Relaxed structures: Ti4Ga2CN

In Ti4Ga2CN, every Ti atom was replaced by V, Zr or Hf. Each began in the structure of Ti4Ga2CN, and the atoms and the lattice relaxed within its symmetry.

V4Ga2CN (P-3m1), relaxed in PBEsol:
{"group": "P-3m1", "cell": {"a": 2.888, "c": 12.681}, "sites": [["C", "1a", 0, 0, 0], ["Ga", "2d", "1/3", "2/3", 0.7489], ["N", "1b", 0, 0, 0.5], ["V", "2d", "1/3", "2/3", 0.0866], ["V", "2d", "1/3", "2/3", 0.4157]]}

Zr4Ga2CN (P-3m1), relaxed in PBEsol:
{"group": "P-3m1", "cell": {"a": 3.277, "c": 13.922}, "sites": [["C", "1a", 0, 0, 0], ["Ga", "2d", "1/3", "2/3", 0.7478], ["N", "1b", 0, 0, 0.5], ["Zr", "2d", "1/3", "2/3", 0.0905], ["Zr", "2d", "1/3", "2/3", 0.4119]]}

Hf4Ga2CN (P-3m1), relaxed in PBEsol:
{"group": "P-3m1", "cell": {"a": 3.227, "c": 13.763}, "sites": [["C", "1a", 0, 0, 0], ["Ga", "2d", "1/3", "2/3", 0.7482], ["Hf", "2d", "1/3", "2/3", 0.0907], ["Hf", "2d", "1/3", "2/3", 0.4109], ["N", "1b", 0, 0, 0.5]]}

Hf4Ga2CN (P-3m1), held on the lattice of Ti4Ga2CN, relaxed in r2SCAN:
{"group": "P-3m1", "cell": {"a": 3.039, "c": 13.257}, "sites": [["C", "1a", 0, 0, 0], ["Ga", "2d", "1/3", "2/3", 0.7488], ["Hf", "2d", "1/3", "2/3", 0.0948], ["Hf", "2d", "1/3", "2/3", 0.4063], ["N", "1b", 0, 0, 0.5]]}

Hf4Ga2CN (P-3m1), held on the lattice of Ti4Ga2CN, relaxed in PBEsol:
{"group": "P-3m1", "cell": {"a": 3.018, "c": 13.188}, "sites": [["C", "1a", 0, 0, 0], ["Ga", "2d", "1/3", "2/3", 0.7488], ["Hf", "2d", "1/3", "2/3", 0.0948], ["Hf", "2d", "1/3", "2/3", 0.4066], ["N", "1b", 0, 0, 0.5]]}
